Relaxed structures from a DFT study of interstitial B at the perfect 60° dislocation in Si (Fd-3m)

They can include metastable forms and reference structures, such as a clean host or a free molecule. Learned potentials proposed many of the starting structures, and made any amorphous part.

The defect in the dipole's cell (BSi576, charge +1), relaxed in r2SCAN with forces of up to 0.10 eV/Å left:
577
Lattice="18.2425 -18.9558 -1.0481 21.6862 18.9558 0.6063 0 0 15.3992" pbc="T T T"
Si 23.875 -0.403 -0.201
Si 26.028 0.453 -0.221
Si 17.626 -2.755 -0.068
Si 19.824 -16.196 0.013
Si 22.111 -15.405 0.024
Si 20.045 -6.72 0.048
Si 22.256 -5.925 0.045
Si 15.477 -3.589 0.003
Si 22.096 -3.559 -0.041
Si 24.305 -2.746 -0.022
Si 15.483 -15.415 0.071
Si 15.642 -13.067 0.144
Si 22.279 -13.036 0.073
Si 24.552 -12.274 0.111
Si 17.849 -12.243 0.092
Si 17.892 -9.884 0.109
Si 24.593 -9.879 0.106
Si 20.103 -9.083 0.081
Si 13.503 -6.819 0.147
Si 26.833 -6.657 0.114
Si 15.644 -5.94 0.086
Si 29.073 -3.318 0.127
Si 11.296 -3.179 0.142
Si 13.549 -9.133 0.181
Si 26.848 -9.081 0.163
Si 29.085 -5.768 0.176
Si 10.892 -0.929 0.329
Si 11.352 -9.859 0.352
Si 31.508 -2.636 0.376
Si 9.129 -6.147 0.481
Si 38.797 -0.41 0.518
Si 34.465 0.436 0.531
Si 6.921 -6.812 0.596
Si 9.142 -3.861 0.588
Si 32.196 -0.34 0.573
Si 4.992 -2.761 0.761
Si 34.949 2.757 0.752
Si 33.042 6.797 0.9
Si 5.434 -0.422 0.972
Si 7.707 0.307 1.038
Si 1.148 0.417 0.975
Si 30.815 3.917 0.967
Si 8.4 2.616 1.132
Si 30.826 6.183 1.052
Si 28.618 9.832 1.127
Si 28.693 3.13 1.327
Si 10.845 3.289 1.337
Si 10.844 5.742 1.291
Si 26.48 6.76 1.266
Si 13.087 9.062 1.307
Si 26.422 9.091 1.268
Si 24.304 13.063 1.342
Si 24.495 3.575 1.438
Si 17.683 5.921 1.422
Si 24.319 5.926 1.371
Si 13.098 6.636 1.353
Si 19.896 6.716 1.418
Si 19.839 9.082 1.392
Si 15.337 9.885 1.359
Si 22.053 9.879 1.367
Si 22.095 12.24 1.39
Si 15.373 12.29 1.353
Si 17.65 13.051 1.397
Si 17.8 15.427 1.441
Si 24.455 15.415 1.418
Si 29.245 0.906 1.456
Si 15.63 2.731 1.487
Si 22.335 2.749 1.51
Si 17.84 3.554 1.503
Si 20.101 16.204 1.466
Si 13.976 -0.452 1.669
Si 20.547 -0.408 1.705
Si 27.275 -0.292 1.713
Si 16.116 0.394 1.653
Si 22.729 0.405 1.698
Si 18.758 -15.396 1.95
Si 18.753 -3.561 1.874
Si 25.541 -3.498 1.933
Si 14.376 -2.801 1.922
Si 20.936 -2.756 1.86
Si 16.519 -16.23 1.975
Si 18.934 -13.035 2.005
Si 21.173 -12.238 1.997
Si 21.222 -9.869 2.005
Si 16.804 -9.086 2.039
Si 23.459 -9.08 2.02
Si 16.74 -6.734 2.012
Si 23.419 -6.699 1.98
Si 18.923 -5.921 1.965
Si 25.654 -5.884 2.016
Si 12.363 -3.9 2.048
Si 27.788 -2.618 1.99
Si 14.596 -12.242 2.079
Si 14.622 -9.908 2.101
Si 27.975 -9.924 2.106
Si 30.225 -6.622 2.128
Si 12.437 -6.181 2.125
Si 32.513 -5.881 2.246
Si 10.242 -9.153 2.315
Si 32.638 -3.499 2.291
Si 34.978 -2.75 2.35
Si 10.232 -6.855 2.371
Si 35.486 -0.42 2.44
Si 8.122 -2.955 2.546
Si 37.762 0.39 2.456
Si 31.321 0.691 2.51
Si 5.877 -5.996 2.555
Si 5.942 -3.662 2.652
Si 33.998 3.648 2.702
Si 10.844 -0.894 2.774
Si 31.813 2.959 2.813
Si 34.08 5.972 2.793
Si 2.188 -0.398 2.901
Si 4.478 0.399 2.939
Si 8.564 -0.672 2.958
Si 4.953 2.737 2.998
Si 29.719 6.85 3.016
Si 7.3 3.462 3.06
Si 7.423 5.853 3.092
Si 29.703 9.144 3.056
Si 27.551 6.066 3.218
Si 9.712 6.596 3.193
Si 11.962 9.901 3.214
Si 25.329 9.91 3.193
Si 25.352 12.242 3.243
Si 12.153 2.627 3.316
Si 27.636 3.751 3.306
Si 14.291 5.881 3.297
Si 21.021 5.923 3.346
Si 16.523 6.706 3.331
Si 23.211 6.725 3.299
Si 16.479 9.09 3.296
Si 23.148 9.08 3.282
Si 18.718 9.877 3.312
Si 18.763 12.25 3.323
Si 21.008 13.038 3.323
Si 19.012 2.757 3.446
Si 25.567 2.792 3.395
Si 14.401 3.498 3.374
Si 21.203 3.563 3.425
Si 21.176 15.4 3.384
Si 23.425 16.222 3.367
Si 12.69 0.309 3.497
Si 17.228 -0.415 3.618
Si 23.934 -0.389 3.644
Si 19.394 0.408 3.603
Si 26.109 0.478 3.621
Si 15.487 -3.594 3.848
Si 22.105 -3.551 3.804
Si 17.633 -2.759 3.788
Si 24.32 -2.738 3.823
Si 19.816 -16.196 3.868
Si 15.484 -15.42 3.918
Si 22.102 -15.398 3.874
Si 22.275 -13.031 3.921
Si 17.852 -12.245 3.941
Si 20.106 -9.081 3.929
Si 20.05 -6.716 3.893
Si 15.642 -5.947 3.941
Si 22.262 -5.919 3.89
Si 11.218 -2.994 3.857
Si 15.645 -13.067 3.982
Si 24.548 -12.268 3.956
Si 17.895 -9.884 3.957
Si 24.594 -9.875 3.953
Si 26.85 -9.076 4.01
Si 26.839 -6.65 3.963
Si 29.091 -5.763 4.025
Si 29.087 -3.312 3.974
Si 13.552 -9.171 4.058
Si 13.515 -6.862 4.052
Si 11.347 -9.891 4.206
Si 31.52 -2.646 4.207
Si 9.137 -6.093 4.322
Si 9.133 -3.796 4.413
Si 38.798 -0.424 4.371
Si 32.187 -0.341 4.359
Si 34.476 0.415 4.377
Si 6.931 -6.778 4.464
Si 5.013 -2.763 4.622
Si 34.95 2.747 4.588
Si 1.129 0.418 4.82
Si 30.837 3.795 4.831
Si 33.031 6.759 4.751
Si 5.534 -0.435 4.86
Si 30.824 6.086 4.888
Si 7.878 0.285 4.976
Si 8.435 2.622 4.992
Si 28.618 9.864 5.021
Si 10.852 5.747 5.145
Si 26.431 6.874 5.108
Si 26.399 9.178 5.117
Si 28.726 3.009 5.237
Si 10.861 3.297 5.195
Si 24.309 5.945 5.227
Si 13.102 6.637 5.204
Si 13.091 9.062 5.159
Si 19.835 9.088 5.241
Si 15.345 9.865 5.222
Si 22.053 9.882 5.214
Si 22.093 12.245 5.241
Si 15.39 12.256 5.226
Si 24.309 13.057 5.195
Si 15.618 2.73 5.329
Si 17.833 3.551 5.346
Si 24.476 3.59 5.319
Si 17.678 5.922 5.27
Si 19.892 6.72 5.266
Si 17.661 13.025 5.262
Si 17.828 15.391 5.317
Si 24.465 15.413 5.276
Si 20.111 16.191 5.327
Si 22.322 2.761 5.371
Si 13.843 -0.498 5.489
Si 20.557 -0.406 5.537
Si 16.01 0.382 5.484
Si 22.725 0.416 5.518
Si 27.231 -0.331 5.619
Si 18.758 -3.565 5.725
Si 20.939 -2.754 5.706
Si 16.503 -16.224 5.837
Si 18.75 -15.399 5.808
Si 21.172 -12.241 5.849
Si 23.412 -6.705 5.829
Si 18.93 -5.924 5.813
Si 12.289 -3.734 5.81
Si 25.532 -3.51 5.781
Si 14.376 -2.806 5.759
Si 27.778 -2.643 5.837
Si 18.932 -13.038 5.857
Si 14.603 -12.267 5.929
Si 21.218 -9.872 5.856
Si 16.805 -9.089 5.888
Si 23.456 -9.086 5.869
Si 16.747 -6.735 5.861
Si 12.386 -6.059 5.94
Si 25.646 -5.893 5.865
Si 14.635 -9.942 5.959
Si 27.975 -9.92 5.954
Si 30.227 -6.617 5.978
Si 32.514 -5.874 6.097
Si 32.637 -3.486 6.138
Si 10.245 -9.138 6.15
Si 10.22 -6.837 6.208
Si 34.983 -2.749 6.201
Si 35.506 -0.421 6.287
Si 37.776 0.392 6.311
Si 31.38 0.667 6.26
Si 29.08 0.902 6.27
Si 5.884 -5.968 6.416
Si 8.183 -2.951 6.421
Si 5.981 -3.637 6.519
Si 34.006 3.631 6.547
Si 34.084 5.958 6.642
Si 2.162 -0.398 6.733
Si 4.436 0.409 6.748
Si 31.827 2.929 6.731
Si 4.954 2.742 6.836
Si 8.768 -0.727 6.917
Si 7.302 3.476 6.898
Si 7.422 5.863 6.935
Si 29.757 6.765 6.879
Si 29.732 9.086 6.911
Si 27.516 6.195 7.028
Si 9.711 6.603 7.04
Si 27.621 3.923 7.063
Si 14.289 5.872 7.15
Si 23.142 9.089 7.136
Si 11.964 9.904 7.064
Si 25.323 9.923 7.071
Si 25.358 12.255 7.109
Si 12.158 2.595 7.175
Si 25.609 2.799 7.242
Si 14.4 3.486 7.228
Si 21.015 5.925 7.197
Si 16.523 6.696 7.188
Si 23.202 6.734 7.153
Si 16.481 9.078 7.158
Si 18.719 9.872 7.173
Si 18.762 12.244 7.193
Si 21.006 13.033 7.181
Si 21.169 15.395 7.247
Si 23.413 16.218 7.217
Si 18.994 2.756 7.293
Si 21.177 3.564 7.275
Si 17.215 -0.415 7.43
Si 12.755 0.281 7.42
Si 19.389 0.406 7.428
Si 23.82 -0.397 7.488
Si 25.964 0.439 7.46
Si 17.623 -2.756 7.629
Si 19.833 -16.198 7.714
Si 22.117 -15.404 7.723
Si 20.045 -6.72 7.745
Si 22.255 -5.924 7.739
Si 15.474 -3.593 7.701
Si 22.095 -3.558 7.651
Si 24.301 -2.737 7.664
Si 15.462 -15.418 7.789
Si 15.643 -13.072 7.841
Si 22.281 -13.035 7.77
Si 24.553 -12.273 7.808
Si 17.849 -12.244 7.791
Si 17.891 -9.886 7.807
Si 24.594 -9.878 7.803
Si 20.102 -9.084 7.779
Si 13.5 -6.827 7.845
Si 26.834 -6.654 7.811
Si 15.641 -5.944 7.783
Si 29.074 -3.313 7.822
Si 11.296 -3.176 7.842
Si 13.544 -9.144 7.876
Si 26.849 -9.08 7.86
Si 29.086 -5.766 7.875
Si 11.344 -9.866 8.045
Si 31.505 -2.63 8.048
Si 10.893 -0.927 8.029
Si 32.234 -0.333 8.146
Si 9.129 -6.141 8.184
Si 38.801 -0.415 8.238
Si 34.497 0.427 8.217
Si 6.921 -6.803 8.309
Si 9.142 -3.856 8.288
Si 4.988 -2.754 8.46
Si 34.916 2.759 8.465
Si 33.04 6.79 8.585
Si 5.433 -0.418 8.671
Si 7.708 0.307 8.738
Si 1.152 0.414 8.687
Si 28.949 0.988 8.666
Si 8.402 2.616 8.83
Si 30.883 5.997 8.772
Si 28.611 9.842 8.848
Si 30.953 3.656 8.871
Si 28.682 3.231 8.976
Si 10.847 3.288 9.036
Si 10.845 5.741 8.989
Si 26.434 6.839 8.996
Si 13.089 9.057 9.007
Si 26.398 9.149 8.987
Si 24.458 3.582 9.141
Si 17.681 5.919 9.125
Si 24.3 5.937 9.077
Si 13.099 6.632 9.051
Si 19.893 6.716 9.121
Si 19.837 9.081 9.096
Si 15.341 9.872 9.076
Si 22.05 9.881 9.07
Si 22.093 12.241 9.094
Si 15.379 12.271 9.085
Si 17.652 13.044 9.126
Si 24.302 13.061 9.051
Si 24.454 15.414 9.123
Si 15.628 2.729 9.186
Si 22.305 2.754 9.21
Si 17.836 3.553 9.203
Si 17.803 15.421 9.194
Si 20.103 16.2 9.191
Si 13.978 -0.454 9.369
Si 20.515 -0.413 9.399
Si 27.187 -0.304 9.411
Si 16.119 0.392 9.353
Si 22.683 0.408 9.389
Si 18.77 -15.39 9.647
Si 18.747 -3.568 9.571
Si 25.517 -3.504 9.62
Si 14.375 -2.804 9.622
Si 20.93 -2.759 9.554
Si 16.531 -16.212 9.678
Si 18.939 -13.029 9.704
Si 21.176 -12.237 9.695
Si 21.22 -9.869 9.703
Si 16.79 -9.1 9.736
Si 23.456 -9.085 9.716
Si 16.732 -6.745 9.709
Si 23.409 -6.704 9.675
Si 18.917 -5.929 9.662
Si 25.64 -5.893 9.709
Si 12.363 -3.905 9.746
Si 27.755 -2.63 9.674
Si 31.042 0.85 9.75
Si 14.567 -12.276 9.77
Si 14.603 -9.934 9.795
Si 27.97 -9.931 9.803
Si 30.212 -6.633 9.826
Si 12.437 -6.187 9.823
Si 10.243 -9.16 10.01
Si 32.492 -5.856 9.955
Si 32.576 -3.453 10
Si 10.231 -6.86 10.069
Si 34.937 -2.71 10.084
Si 8.124 -2.953 10.248
Si 35.462 -0.37 10.164
Si 37.758 0.406 10.175
Si 5.87 -5.979 10.254
Si 5.94 -3.649 10.352
Si 33.778 3.579 10.371
Si 10.846 -0.896 10.474
Si 34.04 5.916 10.468
Si 2.193 -0.4 10.608
Si 4.481 0.4 10.642
B 31.849 2.773 10.565
Si 8.567 -0.671 10.658
Si 4.957 2.737 10.697
Si 29.751 6.79 10.687
Si 29.717 9.101 10.746
Si 7.303 3.46 10.758
Si 7.422 5.851 10.79
Si 27.597 3.782 10.934
Si 27.55 6.09 10.894
Si 9.711 6.592 10.891
Si 11.96 9.892 10.911
Si 25.32 9.918 10.926
Si 12.153 2.626 11.016
Si 14.29 5.879 10.998
Si 16.523 6.699 11.038
Si 23.2 6.728 11.006
Si 16.481 9.081 11.007
Si 23.141 9.082 10.987
Si 18.719 9.87 11.022
Si 18.767 12.241 11.039
Si 25.349 12.248 10.961
Si 21.01 13.033 11.032
Si 19.001 2.753 11.148
Si 25.543 2.79 11.082
Si 14.401 3.496 11.075
Si 21.186 3.561 11.129
Si 21.015 5.92 11.052
Si 21.183 15.395 11.097
Si 23.43 16.219 11.076
Si 12.692 0.307 11.197
Si 17.226 -0.419 11.323
Si 23.869 -0.4 11.326
Si 19.391 0.405 11.311
Si 26.021 0.464 11.304
Si 15.486 -3.599 11.548
Si 22.096 -3.555 11.501
Si 17.633 -2.763 11.488
Si 24.306 -2.743 11.518
Si 19.822 -16.196 11.565
Si 22.105 -15.401 11.573
Si 15.551 -15.301 11.601
Si 22.271 -13.037 11.62
Si 17.88 -12.203 11.639
Si 20.114 -9.069 11.627
Si 20.05 -6.71 11.592
Si 15.64 -5.954 11.64
Si 22.26 -5.92 11.588
Si 11.219 -2.997 11.555
Si 15.677 -12.984 11.684
Si 24.542 -12.281 11.656
Si 17.905 -9.857 11.656
Si 24.578 -9.893 11.651
Si 26.829 -9.109 11.708
Si 26.793 -6.7 11.659
Si 29.028 -5.847 11.721
Si 28.957 -3.442 11.658
Si 30.76 -0.389 11.713
Si 13.547 -9.182 11.755
Si 13.513 -6.871 11.75
Si 11.344 -9.905 11.9
Si 31.274 -2.693 11.861
Si 32.335 1.28 11.945
Si 9.138 -6.098 12.02
Si 6.929 -6.773 12.148
Si 9.135 -3.8 12.113
Si 38.792 -0.42 12.079
Si 34.615 0.714 12.088
Si 5.016 -2.757 12.324
Si 35.021 2.979 12.263
Si 30.918 3.655 12.294
Si 33.038 6.743 12.433
Si 1.127 0.421 12.521
Si 30.863 5.99 12.542
Si 5.539 -0.431 12.562
Si 7.881 0.286 12.676
Si 8.437 2.623 12.693
Si 28.782 2.939 12.722
Si 28.613 9.87 12.685
Si 10.85 5.746 12.845
Si 26.456 6.823 12.827
Si 26.411 9.141 12.829
Si 10.861 3.297 12.896
Si 24.312 5.94 12.924
Si 13.101 6.636 12.903
Si 13.087 9.061 12.858
Si 19.837 9.079 12.946
Si 15.338 9.874 12.922
Si 22.052 9.878 12.921
Si 22.097 12.239 12.945
Si 15.378 12.273 12.924
Si 24.31 13.058 12.907
Si 29.165 0.65 13.034
Si 15.616 2.728 13.033
Si 24.461 3.586 13.006
Si 17.678 5.914 12.975
Si 19.891 6.712 12.973
Si 17.652 13.036 12.962
Si 17.813 15.407 13.018
Si 24.472 15.413 12.983
Si 20.103 16.196 13.027
Si 22.313 2.752 13.068
Si 17.832 3.545 13.053
Si 13.844 -0.501 13.192
Si 20.561 -0.41 13.249
Si 16.011 0.379 13.189
Si 22.731 0.409 13.235
Si 27.134 -0.374 13.28
Si 18.757 -3.568 13.427
Si 20.94 -2.759 13.409
Si 16.506 -16.208 13.515
Si 18.754 -15.394 13.498
Si 23.399 -6.716 13.531
Si 18.928 -5.927 13.515
Si 12.289 -3.739 13.509
Si 25.5 -3.537 13.486
Si 14.376 -2.809 13.459
Si 27.733 -2.679 13.542
Si 18.933 -13.033 13.556
Si 14.58 -12.277 13.638
Si 21.172 -12.242 13.55
Si 21.215 -9.874 13.556
Si 16.799 -9.093 13.59
Si 23.451 -9.094 13.57
Si 16.744 -6.738 13.562
Si 12.386 -6.065 13.638
Si 25.63 -5.915 13.567
Si 14.623 -9.949 13.663
Si 27.97 -9.924 13.655
Si 30.211 -6.624 13.674
Si 10.245 -9.154 13.847
Si 32.485 -5.824 13.768
Si 32.569 -3.402 13.8
Si 10.22 -6.849 13.906
Si 34.936 -2.697 13.864
Si 35.45 -0.361 13.98
Si 37.749 0.409 13.999
Si 5.887 -5.971 14.108
Si 8.185 -2.953 14.121
Si 5.984 -3.639 14.216
Si 33.936 3.603 14.274
Si 2.167 -0.395 14.43
Si 4.439 0.409 14.449
Si 31.699 2.899 14.372
Si 34.047 5.939 14.351
Si 4.954 2.741 14.538
Si 29.755 6.775 14.497
Si 8.768 -0.729 14.616
Si 7.301 3.475 14.599
Si 7.42 5.861 14.636
Si 29.721 9.093 14.559
Si 27.706 3.708 14.709
Si 27.573 6.027 14.702
Si 9.71 6.6 14.742
Si 23.149 9.081 14.836
Si 11.96 9.9 14.764
Si 25.336 9.903 14.773
Si 25.366 12.241 14.81
Si 30.546 0.85 14.885
Si 12.156 2.595 14.876
Si 25.609 2.782 14.909
Si 14.399 3.487 14.929
Si 14.287 5.872 14.85
Si 21.023 5.919 14.899
Si 16.52 6.696 14.886
Si 23.211 6.726 14.854
Si 16.479 9.079 14.851
Si 18.717 9.869 14.868
Si 18.763 12.24 14.881
Si 21.006 13.032 14.877
Si 21.175 15.393 14.937
Si 23.416 16.223 14.913
Si 19.002 2.753 14.998
Si 21.188 3.558 14.98
Si 17.221 -0.413 15.135
Si 12.753 0.28 15.12
Si 19.398 0.405 15.138
